Relaxed structures from a DFT study of SiF2 adsorbed on Co/Si-terminated CoSi2(110)

They can include metastable forms and reference structures, such as a clean host or a free molecule. Learned potentials proposed many of the starting structures, and made any amorphous part.

A slab (Co30F2Si61), relaxed in rev-vdW-DF2 with the first 54 atoms held:
93
Lattice="11.3475 0 0 -3.7825 10.6985 0 0 0 25" pbc="T T F"
Co 0 0 6
Si 6.935 0.446 6
Si 9.456 1.337 6
Co 5.043 1.783 6
Si 0.63 2.229 6
Si 3.152 3.12 6
Co -1.261 3.566 6
Si 5.674 4.012 6
Si 8.195 4.904 6
Co 3.783 5.349 6
Si -0.63 5.795 6
Si 1.891 6.687 6
Co -2.522 7.132 6
Si 4.413 7.578 6
Si 6.935 8.47 6
Co 2.522 8.915 6
Si -1.891 9.361 6
Si 0.63 10.253 6
Si 1.261 0.446 7.891
Co 8.195 0.892 7.891
Si 3.783 1.337 7.891
Si 6.304 2.229 7.891
Co 1.891 2.675 7.891
Si 8.826 3.12 7.891
Si 0 4.012 7.891
Co 6.935 4.458 7.891
Si 2.522 4.904 7.891
Si 5.043 5.795 7.891
Co 0.63 6.241 7.891
Si 7.565 6.687 7.891
Si -1.261 7.578 7.891
Co 5.674 8.024 7.891
Si 1.261 8.47 7.891
Si 3.782 9.361 7.891
Co -0.63 9.807 7.891
Si 6.304 10.253 7.891
Co 0 0 9.783
Si 6.935 0.446 9.783
Si 9.456 1.337 9.783
Co 5.043 1.783 9.783
Si 0.63 2.229 9.783
Si 3.152 3.12 9.783
Co -1.261 3.566 9.783
Si 5.674 4.012 9.783
Si 8.195 4.904 9.783
Co 3.783 5.349 9.783
Si -0.63 5.795 9.783
Si 1.891 6.687 9.783
Co -2.522 7.132 9.783
Si 4.413 7.578 9.783
Si 6.935 8.47 9.783
Co 2.522 8.915 9.783
Si -1.891 9.361 9.783
Si 0.63 10.253 9.783
Co 1.908 2.672 11.617
Co 0.617 6.244 11.65
Co -0.622 9.805 11.613
Si 1.258 0.452 11.677
Co 8.183 0.888 11.659
Si 3.798 1.336 11.706
Si 6.292 2.235 11.693
Si 8.83 3.118 11.677
Si 0.01 3.997 11.663
Co 6.942 4.472 11.697
Si 2.523 4.907 11.69
Si 5.024 5.794 11.697
Si 7.576 6.7 11.691
Si -1.263 7.578 11.707
Co 5.671 8.022 11.674
Si 1.268 8.474 11.706
Si 3.766 9.355 11.699
Si 6.311 10.263 11.686
Si 6.899 0.444 13.514
Si 9.491 1.355 13.505
Si 0.669 2.25 13.542
Co -1.249 3.561 13.522
Si 5.618 3.998 13.505
Si 8.285 4.977 13.51
Si 1.865 6.68 13.546
Si 4.376 7.573 13.522
Si 6.968 8.494 13.517
Si -1.844 9.443 13.548
Co 0.013 0.018 13.55
Co 5.035 1.782 13.576
Si 3.094 3.104 13.554
Co 3.764 5.349 13.571
Si -0.496 5.737 13.613
Co -2.505 7.229 13.625
Co 2.509 8.92 13.579
Si 0.568 10.24 13.567
Si -1.413 6.99 15.497
F -0.469 8.037 16.269
F -1.833 5.983 16.675

A slab (Co30F2Si61), relaxed in rev-vdW-DF2 with the first 54 atoms held:
93
Lattice="11.3475 0 0 -3.7825 10.6985 0 0 0 25" pbc="T T F"
Co 0 0 6
Si 6.935 0.446 6
Si 9.456 1.337 6
Co 5.043 1.783 6
Si 0.63 2.229 6
Si 3.152 3.12 6
Co -1.261 3.566 6
Si 5.674 4.012 6
Si 8.195 4.904 6
Co 3.783 5.349 6
Si -0.63 5.795 6
Si 1.891 6.687 6
Co -2.522 7.132 6
Si 4.413 7.578 6
Si 6.935 8.47 6
Co 2.522 8.915 6
Si -1.891 9.361 6
Si 0.63 10.253 6
Si 1.261 0.446 7.891
Co 8.195 0.892 7.891
Si 3.783 1.337 7.891
Si 6.304 2.229 7.891
Co 1.891 2.675 7.891
Si 8.826 3.12 7.891
Si 0 4.012 7.891
Co 6.935 4.458 7.891
Si 2.522 4.904 7.891
Si 5.043 5.795 7.891
Co 0.63 6.241 7.891
Si 7.565 6.687 7.891
Si -1.261 7.578 7.891
Co 5.674 8.024 7.891
Si 1.261 8.47 7.891
Si 3.782 9.361 7.891
Co -0.63 9.807 7.891
Si 6.304 10.253 7.891
Co 0 0 9.783
Si 6.935 0.446 9.783
Si 9.456 1.337 9.783
Co 5.043 1.783 9.783
Si 0.63 2.229 9.783
Si 3.152 3.12 9.783
Co -1.261 3.566 9.783
Si 5.674 4.012 9.783
Si 8.195 4.904 9.783
Co 3.783 5.349 9.783
Si -0.63 5.795 9.783
Si 1.891 6.687 9.783
Co -2.522 7.132 9.783
Si 4.413 7.578 9.783
Si 6.935 8.47 9.783
Co 2.522 8.915 9.783
Si -1.891 9.361 9.783
Si 0.63 10.253 9.783
Co 8.194 0.884 11.611
Co 6.921 4.451 11.615
Si 1.242 0.451 11.691
Si 3.799 1.345 11.698
Si 6.3 2.223 11.704
Co 1.894 2.674 11.679
Si 8.821 3.129 11.676
Si -0.012 4.017 11.684
Si 2.539 4.907 11.697
Si 5.033 5.798 11.692
Co 0.645 6.244 11.653
Si 7.568 6.668 11.665
Si -1.264 7.572 11.679
Co 5.68 8.032 11.65
Si 1.269 8.477 11.695
Si 3.774 9.362 11.706
Co -0.646 9.812 11.7
Si 6.308 10.248 11.707
Si 9.373 1.37 13.546
Si 0.578 2.227 13.514
Si 3.198 3.133 13.514
Co 10.064 3.578 13.547
Si 8.144 4.888 13.549
Si -0.659 5.795 13.506
Si 1.911 6.699 13.524
Co 8.822 7.116 13.527
Si 4.438 7.586 13.544
Si -2.013 9.36 13.506
Si 0.687 10.279 13.498
Co 11.275 0.06 13.626
Si 6.995 0.48 13.57
Co 5.061 1.793 13.578
Si 5.73 4.046 13.557
Co 3.791 5.356 13.574
Si 6.863 8.332 13.615
Co 2.53 8.924 13.577
Si 6.794 9.886 15.498
F 5.404 10.111 16.272
F 7.752 9.362 16.675

A slab (Co30F2Si61), relaxed in rev-vdW-DF2 with the first 54 atoms held:
93
Lattice="11.3475 0 0 -3.7825 10.6985 0 0 0 25" pbc="T T F"
Co 0 0 6
Si 6.935 0.446 6
Si 9.456 1.337 6
Co 5.043 1.783 6
Si 0.63 2.229 6
Si 3.152 3.12 6
Co -1.261 3.566 6
Si 5.674 4.012 6
Si 8.195 4.904 6
Co 3.783 5.349 6
Si -0.63 5.795 6
Si 1.891 6.687 6
Co -2.522 7.132 6
Si 4.413 7.578 6
Si 6.935 8.47 6
Co 2.522 8.915 6
Si -1.891 9.361 6
Si 0.63 10.253 6
Si 1.261 0.446 7.891
Co 8.195 0.892 7.891
Si 3.783 1.337 7.891
Si 6.304 2.229 7.891
Co 1.891 2.675 7.891
Si 8.826 3.12 7.891
Si 0 4.012 7.891
Co 6.935 4.458 7.891
Si 2.522 4.904 7.891
Si 5.043 5.795 7.891
Co 0.63 6.241 7.891
Si 7.565 6.687 7.891
Si -1.261 7.578 7.891
Co 5.674 8.024 7.891
Si 1.261 8.47 7.891
Si 3.782 9.361 7.891
Co -0.63 9.807 7.891
Si 6.304 10.253 7.891
Co 0 0 9.783
Si 6.935 0.446 9.783
Si 9.456 1.337 9.783
Co 5.043 1.783 9.783
Si 0.63 2.229 9.783
Si 3.152 3.12 9.783
Co -1.261 3.566 9.783
Si 5.674 4.012 9.783
Si 8.195 4.904 9.783
Co 3.783 5.349 9.783
Si -0.63 5.795 9.783
Si 1.891 6.687 9.783
Co -2.522 7.132 9.783
Si 4.413 7.578 9.783
Si 6.935 8.47 9.783
Co 2.522 8.915 9.783
Si -1.891 9.361 9.783
Si 0.63 10.253 9.783
Co 8.178 0.894 11.62
Co 1.91 2.67 11.612
Co 0.615 6.23 11.648
Co -0.64 9.825 11.626
Si 1.244 0.458 11.714
Si 3.804 1.345 11.722
Si 6.283 2.215 11.72
Si 8.849 3.107 11.714
Si 0.003 3.983 11.702
Co 6.942 4.44 11.652
Si 2.533 4.902 11.683
Si 5.047 5.792 11.675
Si 7.58 6.671 11.693
Si -1.269 7.595 11.693
Co 5.691 8.034 11.683
Si 1.252 8.472 11.678
Si 3.764 9.365 11.685
Si 6.305 10.286 11.701
Si 5.68 4.027 13.532
Co 3.791 5.339 13.545
Si -0.644 5.752 13.525
Si 1.896 6.685 13.514
Si 4.347 7.563 13.483
Si 7.013 8.531 13.496
Co 2.493 8.925 13.547
Co -0.014 0.073 13.581
Si 6.975 0.441 13.565
Si 9.348 1.283 13.591
Si 0.756 2.29 13.597
Si 3.103 3.116 13.569
Co -1.235 3.499 13.582
Si 8.217 4.889 13.556
Co -2.51 7.134 13.553
Si -1.863 9.395 13.585
Si 0.575 10.222 13.556
Co 5.043 1.777 13.665
Si 5.027 1.772 15.776
F 5.389 0.588 16.794
F 4.646 2.951 16.793
